Relaxed structures: P41212 SiO2(001) on P2/c ScNbO4(110)

3 cells of SiO2(001) on 2 of ScNbO4(110), with [100] along [001]; the film is strained by +2.9% and +0.0% in the plane and −0.9% along its normal. The learned potential PET-MAD placed the film on the substrate, for up to three pairs of terminations. DFT then relaxed up to 6 Å on each side of the interface, with the rest of the substrate held and the rest of the film rigid, and the same atoms of each slab alone.

The interface (20 Nb, 146 O, 20 Sc and 33 Si atoms), relaxed in r2SCAN+rVV10:
219
Lattice="5.0889 0 0 -0.1925 14.8834 0 0 0 51.2" pbc="T T F"
O 3.832 0.839 6.566
O 4.315 4.289 6.622
O 3.736 8.281 6.566
O 4.219 11.731 6.622
Sc 4.082 6.288 7.202
Sc 3.986 13.73 7.202
Nb 3.822 2.581 7.298
Nb 3.726 10.023 7.298
O 2.097 2.981 7.691
O 2.001 10.422 7.691
O 0.758 6.882 7.799
O 0.661 14.324 7.799
O 4.709 2.303 8.938
O 3.103 5.982 8.932
O 4.613 9.745 8.938
O 3.006 13.424 8.932
Nb 1.427 6.907 9.514
Nb 1.331 14.349 9.514
Sc 1.402 3.164 9.565
Sc 1.306 10.605 9.565
O 2.261 1.176 9.764
O 0.499 4.988 9.8
O 2.165 8.617 9.764
O 0.403 12.43 9.8
O 3.152 3.673 10.639
O 4.894 7.287 10.589
O 3.056 11.114 10.639
O 4.798 14.729 10.589
Sc 3.98 1.618 10.858
Nb 3.972 5.343 10.866
Sc 3.884 9.06 10.858
Nb 3.876 12.784 10.866
O 2.365 6.351 11.373
O 2.268 13.793 11.373
O 0.609 2.643 11.493
O 0.513 10.085 11.493
O 4.734 5.283 12.579
O 4.638 12.725 12.579
O 3.023 1.581 12.673
O 2.926 9.023 12.673
Nb 1.417 2.604 13.188
Sc 1.369 6.321 13.191
Nb 1.32 10.046 13.188
Sc 1.272 13.763 13.191
O 0.478 0.673 13.444
O 2.19 4.303 13.411
O 0.382 8.115 13.444
O 2.094 11.745 13.411
O 4.899 2.946 14.281
O 3.091 6.758 14.315
O 4.803 10.388 14.281
O 2.995 14.199 14.315
Nb 3.961 1.015 14.538
Sc 3.913 4.74 14.534
Nb 3.865 8.456 14.538
Sc 3.817 12.181 14.534
O 2.355 2.038 15.052
O 0.547 5.778 15.147
O 2.259 9.48 15.052
O 0.451 13.219 15.147
O 4.734 0.959 16.25
O 2.926 4.699 16.345
O 4.638 8.401 16.25
O 2.83 12.14 16.345
Sc 1.369 1.997 16.863
Nb 1.32 5.722 16.859
Sc 1.272 9.439 16.863
Nb 1.224 13.164 16.859
O 0.382 3.791 17.116
O 2.094 7.421 17.082
O 0.286 11.232 17.116
O 1.998 14.863 17.082
O 3.091 2.433 17.987
O 4.803 6.064 17.953
O 2.995 9.875 17.987
O 4.707 13.505 17.953
Sc 3.913 0.416 18.206
Nb 3.865 4.132 18.209
Sc 3.817 7.857 18.206
Nb 3.769 11.574 18.209
O 2.259 5.156 18.724
O 2.162 12.597 18.724
O 0.547 1.454 18.819
O 0.451 8.895 18.819
O 4.643 4.092 19.923
O 4.558 11.525 19.907
O 2.918 0.338 19.988
O 2.82 7.81 20.061
Nb 1.35 1.378 20.51
Sc 1.291 5.131 20.524
Nb 1.203 8.808 20.544
Sc 1.183 12.575 20.522
O 2.096 3.111 20.742
O 0.269 6.889 20.8
O 2.003 10.481 20.776
O 0.203 14.346 20.78
O 4.82 1.734 21.575
O 4.688 9.159 21.645
O 2.988 5.544 21.697
O 2.835 12.968 21.737
Sc 3.824 3.493 21.839
Sc 3.774 10.979 21.836
Nb 3.768 7.246 21.938
Nb 3.704 14.688 21.934
O 2.336 0.916 22.378
O 0.372 11.986 22.429
O 0.432 4.632 22.476
O 2.09 8.12 22.549
O 4.539 14.608 23.528
O 2.86 3.554 23.667
O 4.493 7.22 23.659
O 2.953 10.953 23.66
Nb 1.559 12.11 23.898
Sc 1.308 0.675 24.15
Nb 1.185 4.043 24.064
O 0.262 2.537 24.249
Sc 1.198 7.681 24.339
O 2.048 13.777 24.354
O 1.295 5.71 25.295
O 0.753 11.412 25.446
O 1.276 8.88 25.836
O 1.789 1.181 25.947
Si 1.248 10.327 26.559
O 1.234 3.627 26.786
Si 1.113 5.248 26.879
O 2.705 10.774 27.138
Si 1.219 1.982 27.173
O 4.765 5.78 27.354
O 4.78 1.618 27.596
O 2.222 5.934 27.804
O 0.199 10.463 27.777
Si 3.785 10.616 28.331
O 2.213 1.645 28.411
Si 3.644 5.665 28.515
Si 3.708 1.077 28.688
O 3.613 14.361 28.894
O 3.661 4.151 29.061
O 3.461 9.211 29.064
O 3.719 11.823 29.413
O 3.867 6.707 29.714
O 4.051 1.722 30.136
Si 3.894 13.288 30.087
Si 3.955 8.242 30.243
Si 4.076 3.307 30.377
O 0.541 3.644 30.653
O 0.393 8.511 30.702
O 0.285 13.457 30.724
O 2.834 13.506 31.303
O 2.951 8.497 31.482
O 3.067 3.69 31.563
Si 1.494 3.866 31.91
Si 1.43 8.827 31.91
Si 1.366 13.788 31.91
O 1.356 0.444 32.352
O 1.291 5.405 32.352
O 1.227 10.366 32.352
O 1.195 2.923 33.186
O 1.131 7.884 33.186
O 1.067 12.845 33.186
Si 1.027 1.379 33.626
Si 0.963 6.34 33.626
Si 0.898 11.302 33.626
O 4.588 1.152 34.097
O 4.524 6.113 34.097
O 4.46 11.074 34.097
O 2.045 1.044 34.833
O 1.981 6.005 34.833
O 1.916 10.966 34.833
Si 3.572 0.821 35.308
Si 3.508 5.782 35.308
Si 3.444 10.743 35.308
O 3.71 4.242 35.748
O 3.645 9.204 35.748
O 3.581 14.165 35.748
O 3.871 1.763 36.584
O 3.807 6.724 36.584
O 3.743 11.686 36.584
Si 4.039 3.308 37.023
Si 3.974 8.269 37.023
Si 3.91 13.23 37.023
O 0.476 3.536 37.496
O 0.412 8.497 37.496
O 0.348 13.458 37.496
O 3.021 3.643 38.231
O 2.957 8.604 38.231
O 2.893 13.565 38.231
Si 1.494 3.866 38.705
Si 1.43 8.827 38.705
Si 1.366 13.788 38.705
O 1.356 0.444 39.148
O 1.291 5.405 39.148
O 1.227 10.366 39.148
O 1.215 2.923 39.989
O 1.151 7.885 39.989
O 1.087 12.846 39.989
Si 1.062 1.378 40.43
Si 0.997 6.339 40.43
Si 0.933 11.3 40.43
O 4.647 1.149 40.956
O 4.583 6.11 40.956
O 4.519 11.071 40.956
O 2.102 1.037 41.612
O 2.038 5.998 41.612
O 1.974 10.96 41.612
Si 3.614 0.84 42.148
Si 3.549 5.801 42.148
Si 3.485 10.762 42.148
O 3.795 4.277 42.629
O 3.731 9.239 42.629
O 3.667 14.2 42.629
O 3.798 1.844 43.405
O 3.734 6.805 43.405
O 3.67 11.766 43.405
Si 3.12 3.271 43.695
Si 3.056 8.232 43.695
Si 2.991 13.193 43.695
O 1.987 3.61 44.631
O 1.923 8.572 44.631
O 1.858 13.533 44.631

The strained slab of P41212 SiO2(001) alone (66 O and 33 Si atoms), relaxed in r2SCAN+rVV10:
99
Lattice="5.0889 0 0 -0.1925 14.8834 0 0 0 33.6" pbc="T T F"
O 1.496 1.446 7.187
O 1.156 8.666 8.513
Si 1.113 1.707 8.63
O 1.154 3.465 8.948
Si 1.321 10.105 8.947
Si 1.019 4.97 9.108
O 4.764 5.797 9.105
O 2.668 10.96 9.099
O 4.696 1.406 9.219
O 2.212 5.922 9.491
O 0.166 11.056 9.52
O 2.097 1.214 9.871
Si 3.822 10.805 10.222
Si 3.617 0.935 10.283
Si 3.62 5.709 10.26
O 3.627 14.258 10.708
O 3.676 4.222 10.839
O 3.69 9.291 10.769
O 3.807 6.782 11.427
O 3.654 11.787 11.472
O 3.867 1.733 11.708
Si 3.979 8.293 11.99
Si 3.899 13.316 11.972
Si 4.039 3.26 12.1
O 0.496 3.572 12.481
O 0.407 8.475 12.504
O 0.327 13.435 12.521
O 2.94 8.559 13.195
O 2.881 13.578 13.204
O 3.044 3.669 13.303
Si 1.495 3.861 13.711
Si 1.431 8.822 13.711
Si 1.366 13.783 13.711
O 1.356 0.438 14.153
O 1.292 5.399 14.153
O 1.228 10.361 14.153
O 1.196 2.918 14.987
O 1.132 7.879 14.987
O 1.067 12.84 14.987
Si 1.027 1.374 15.427
Si 0.963 6.335 15.427
Si 0.899 11.296 15.427
O 4.589 1.147 15.898
O 4.525 6.108 15.898
O 4.461 11.069 15.898
O 2.045 1.039 16.634
O 1.981 6 16.634
O 1.917 10.961 16.634
Si 3.573 0.816 17.109
Si 3.508 5.777 17.109
Si 3.444 10.738 17.109
O 3.71 4.237 17.549
O 3.646 9.198 17.549
O 3.582 14.159 17.549
O 3.872 1.758 18.386
O 3.807 6.719 18.386
O 3.743 11.68 18.386
Si 4.039 3.302 18.824
Si 3.975 8.264 18.824
Si 3.911 13.225 18.824
O 0.477 3.53 19.297
O 0.413 8.492 19.297
O 0.348 13.453 19.297
O 3.022 3.638 20.033
O 2.957 8.599 20.033
O 2.893 13.56 20.033
Si 1.495 3.861 20.507
Si 1.431 8.822 20.507
Si 1.366 13.783 20.507
O 1.356 0.438 20.949
O 1.292 5.399 20.949
O 1.228 10.361 20.949
O 1.215 2.918 21.79
O 1.151 7.879 21.79
O 1.087 12.84 21.79
Si 1.062 1.373 22.231
Si 0.998 6.334 22.231
Si 0.934 11.295 22.231
O 4.647 1.144 22.758
O 4.583 6.105 22.758
O 4.519 11.066 22.758
O 2.102 1.032 23.414
O 2.038 5.993 23.414
O 1.974 10.954 23.414
Si 3.614 0.834 23.95
Si 3.55 5.796 23.95
Si 3.486 10.757 23.95
O 3.795 4.272 24.43
O 3.731 9.233 24.43
O 3.667 14.194 24.43
O 3.799 1.838 25.206
O 3.735 6.8 25.206
O 3.67 11.761 25.206
Si 3.12 3.265 25.496
Si 3.056 8.227 25.496
Si 2.992 13.188 25.496
O 1.987 3.605 26.432
O 1.923 8.566 26.432
O 1.859 13.527 26.432

The interface (20 Nb, 146 O, 20 Sc and 33 Si atoms), relaxed in r2SCAN+rVV10:
219
Lattice="5.0889 0 0 -0.1925 14.8834 0 0 0 51.2" pbc="T T F"
O 3.832 0.839 6.768
O 4.315 4.289 6.824
O 3.736 8.281 6.768
O 4.219 11.731 6.824
Sc 4.082 6.288 7.405
Sc 3.986 13.73 7.405
Nb 3.822 2.581 7.5
Nb 3.726 10.023 7.5
O 2.097 2.981 7.893
O 2.001 10.422 7.893
O 0.758 6.882 8.002
O 0.661 14.324 8.002
O 4.709 2.303 9.141
O 3.103 5.982 9.135
O 4.613 9.745 9.141
O 3.006 13.424 9.135
Nb 1.427 6.907 9.716
Nb 1.331 14.349 9.716
Sc 1.402 3.164 9.767
Sc 1.306 10.605 9.767
O 2.261 1.176 9.967
O 0.499 4.988 10.002
O 2.165 8.617 9.967
O 0.403 12.43 10.002
O 3.152 3.673 10.841
O 4.894 7.287 10.792
O 3.056 11.114 10.841
O 4.798 14.729 10.792
Sc 3.98 1.618 11.06
Nb 3.972 5.343 11.069
Sc 3.884 9.06 11.06
Nb 3.876 12.784 11.069
O 2.365 6.351 11.575
O 2.268 13.793 11.575
O 0.609 2.643 11.696
O 0.513 10.085 11.696
O 4.734 5.283 12.781
O 4.638 12.725 12.781
O 3.023 1.581 12.876
O 2.926 9.023 12.876
Nb 1.417 2.604 13.39
Sc 1.369 6.321 13.394
Nb 1.32 10.046 13.39
Sc 1.272 13.763 13.394
O 0.478 0.673 13.647
O 2.19 4.303 13.613
O 0.382 8.115 13.647
O 2.094 11.745 13.613
O 4.899 2.946 14.483
O 3.091 6.758 14.518
O 4.803 10.388 14.483
O 2.995 14.199 14.518
Nb 3.961 1.015 14.74
Sc 3.913 4.74 14.737
Nb 3.865 8.456 14.74
Sc 3.817 12.181 14.737
O 2.355 2.038 15.255
O 0.547 5.778 15.349
O 2.259 9.48 15.255
O 0.451 13.219 15.349
O 4.734 0.959 16.453
O 2.926 4.699 16.548
O 4.638 8.401 16.453
O 2.83 12.14 16.548
Sc 1.369 1.997 17.065
Nb 1.32 5.722 17.062
Sc 1.272 9.439 17.065
Nb 1.224 13.164 17.062
O 0.382 3.791 17.319
O 2.094 7.421 17.285
O 0.286 11.232 17.319
O 1.998 14.863 17.285
O 3.091 2.433 18.189
O 4.803 6.064 18.155
O 2.995 9.875 18.189
O 4.707 13.505 18.155
Sc 3.913 0.416 18.408
Nb 3.865 4.132 18.412
Sc 3.817 7.857 18.408
Nb 3.769 11.574 18.412
O 2.259 5.156 18.926
O 2.162 12.597 18.926
O 0.547 1.454 19.021
O 0.451 8.895 19.021
O 4.617 4.066 20.136
O 4.518 11.503 20.136
O 2.965 0.381 20.217
O 2.856 7.805 20.214
Nb 1.369 1.352 20.709
Sc 1.255 5.13 20.731
Nb 1.272 8.802 20.708
Sc 1.157 12.564 20.728
O 2.086 3.089 20.924
O 0.263 6.929 20.948
O 1.994 10.532 20.929
O 0.176 14.371 20.935
O 4.946 1.756 22.012
O 2.878 5.506 22.031
O 4.846 9.207 22.011
O 2.802 12.96 21.988
Sc 3.797 3.491 22.056
Sc 3.691 10.953 22.09
Nb 3.817 7.171 22.183
Nb 3.738 14.614 22.18
O 2.322 0.741 22.574
O 0.295 4.718 22.603
O 2.228 8.217 22.568
O 0.202 12.184 22.603
O 2.546 3.162 23.706
O 2.417 10.712 23.723
O 4.673 7.207 23.782
O 4.592 14.639 23.788
Sc 0.922 8.769 24.046
Sc 1.073 1.27 24.111
Nb 1.211 4.298 24.211
Nb 1.061 11.813 24.254
O 0.124 3.005 24.786
O -0.037 10.492 24.754
O 1.871 8.353 25.63
O 1.888 0.662 25.722
O 1.783 5.365 25.671
O 1.549 12.945 25.693
Si 1.472 14.276 26.668
Si 1.616 8.41 27.2
Si 1.581 5.372 27.294
O -0.002 14.309 27.328
O 0.2 9.132 27.516
O 0.14 4.701 27.568
O 1.63 6.893 27.806
O 2.543 14.158 27.867
O 2.686 4.454 28.02
O 2.717 9.302 27.973
Si 4.019 14.02 28.495
Si 4.146 9.017 28.64
Si 4.146 4.206 28.657
O 4.333 2.651 29.026
O 4.199 12.515 29.054
O 4.167 7.499 29.184
O 4.401 0.151 29.741
O 4.363 10.028 29.874
O 4.321 5.032 30.036
Si 4.6 1.659 30.283
Si 4.489 11.571 30.328
Si 4.536 6.577 30.44
O 1.014 1.848 30.847
O 0.999 6.792 30.836
O 0.911 11.794 30.84
O 3.561 1.956 31.49
O 3.45 11.881 31.529
O 3.553 6.939 31.66
Si 2.063 2.184 32.043
Si 1.999 7.145 32.043
Si 1.935 12.106 32.043
O 1.861 3.723 32.485
O 1.796 8.684 32.485
O 1.732 13.645 32.485
O 1.764 1.241 33.319
O 1.7 6.202 33.319
O 1.636 11.163 33.319
Si 1.532 4.658 33.758
Si 1.468 9.62 33.758
Si 1.403 14.581 33.758
O 0.005 4.431 34.23
O -0.06 9.392 34.23
O -0.124 14.353 34.23
O 2.55 4.323 34.966
O 2.486 9.284 34.966
O 2.421 14.245 34.966
Si 4.077 4.1 35.441
Si 4.013 9.061 35.441
Si 3.949 14.022 35.441
O 4.279 2.56 35.881
O 4.214 7.521 35.881
O 4.15 12.483 35.881
O 4.44 0.081 36.717
O 4.376 5.042 36.717
O 4.312 10.003 36.717
Si 4.608 1.625 37.156
Si 4.544 6.587 37.156
Si 4.479 11.548 37.156
O 1.046 1.853 37.629
O 0.981 6.815 37.629
O 0.917 11.776 37.629
O 3.59 1.961 38.364
O 3.526 6.922 38.364
O 3.462 11.883 38.364
Si 2.063 2.184 38.838
Si 1.999 7.145 38.838
Si 1.935 12.106 38.838
O 1.861 3.723 39.281
O 1.796 8.684 39.281
O 1.732 13.645 39.281
O 1.757 1.245 40.12
O 1.693 6.206 40.12
O 1.629 11.167 40.12
Si 1.549 4.657 40.557
Si 1.485 9.619 40.557
Si 1.42 14.58 40.557
O 0.028 4.411 41.04
O -0.037 9.372 41.04
O -0.101 14.333 41.04
O 2.573 4.353 41.765
O 2.509 9.314 41.765
O 2.445 14.275 41.765
Si 4.088 4.13 42.258
Si 4.023 9.091 42.258
Si 3.959 14.052 42.258
O 4.231 2.592 42.737
O 4.167 7.553 42.737
O 4.102 12.514 42.737
O 4.525 0.153 43.488
O 4.461 5.114 43.488
O 4.397 10.075 43.488
Si 0.03 1.63 43.666
Si -0.034 6.592 43.666
Si -0.098 11.553 43.666
O 1.274 2.022 44.431
O 1.21 6.984 44.431
O 1.145 11.945 44.431

The strained slab of P41212 SiO2(001) alone (66 O and 33 Si atoms), relaxed in r2SCAN+rVV10:
99
Lattice="5.0889 0 0 -0.1925 14.8834 0 0 0 32" pbc="T T F"
O 1.817 6.749 6.906
O 1.969 1.671 7.221
Si 1.641 0.356 7.886
Si 1.905 7.973 8.03
O 3.192 8.945 8.016
Si 1.866 5.604 8.124
O 0.679 9.016 8.148
O -0.004 14.583 8.061
O 3.123 4.613 8.188
O 0.579 4.675 8.31
O 2.502 14.241 8.579
Si 4.431 8.992 9.052
Si 4.363 4.263 9.15
O 1.951 6.833 9.232
Si 4.003 14.169 9.196
O 4.396 2.719 9.649
O 4.258 12.677 9.697
O 4.415 7.618 9.853
O 4.338 10.179 10.141
O 4.335 0.258 10.464
O 4.259 5.096 10.536
Si 4.603 1.775 10.947
Si 4.483 11.606 10.882
Si 4.542 6.59 11.06
O 1.038 1.855 11.486
O 0.866 11.762 11.522
O 0.943 6.68 11.615
O 3.404 11.82 12.079
O 3.58 2.043 12.166
O 3.52 6.956 12.24
Si 2.064 2.174 12.703
Si 2 7.135 12.703
Si 1.936 12.096 12.703
O 1.861 3.712 13.145
O 1.797 8.674 13.145
O 1.733 13.635 13.145
O 1.765 1.231 13.979
O 1.701 6.192 13.979
O 1.637 11.153 13.979
Si 1.533 4.648 14.419
Si 1.468 9.61 14.419
Si 1.404 14.571 14.419
O 0.005 4.421 14.89
O -0.059 9.382 14.89
O -0.123 14.343 14.89
O 2.551 4.313 15.626
O 2.486 9.274 15.626
O 2.422 14.235 15.626
Si 4.078 4.09 16.101
Si 4.014 9.051 16.101
Si 3.95 14.012 16.101
O 4.279 2.55 16.541
O 4.215 7.511 16.541
O 4.151 12.473 16.541
O 4.441 0.071 17.378
O 4.377 5.032 17.378
O 4.313 9.993 17.378
Si 4.609 1.615 17.816
Si 4.545 6.577 17.816
Si 4.48 11.538 17.816
O 1.046 1.843 18.289
O 0.982 6.805 18.289
O 0.918 11.766 18.289
O 3.591 1.951 19.024
O 3.527 6.912 19.024
O 3.463 11.873 19.024
Si 2.064 2.174 19.499
Si 2 7.135 19.499
Si 1.936 12.096 19.499
O 1.861 3.712 19.941
O 1.797 8.674 19.941
O 1.733 13.635 19.941
O 1.758 1.235 20.78
O 1.694 6.196 20.78
O 1.63 11.157 20.78
Si 1.55 4.647 21.217
Si 1.486 9.609 21.217
Si 1.421 14.57 21.217
O 0.029 4.401 21.7
O -0.036 9.362 21.7
O -0.1 14.323 21.7
O 2.574 4.343 22.425
O 2.51 9.304 22.425
O 2.446 14.265 22.425
Si 4.088 4.12 22.919
Si 4.024 9.081 22.919
Si 3.96 14.042 22.919
O 4.232 2.582 23.397
O 4.168 7.543 23.397
O 4.103 12.504 23.397
O 4.526 0.143 24.148
O 4.462 5.104 24.148
O 4.398 10.065 24.148
Si 0.031 1.621 24.326
Si -0.033 6.582 24.326
Si -0.097 11.543 24.326
O 1.275 2.013 25.091
O 1.21 6.974 25.091
O 1.146 11.935 25.091
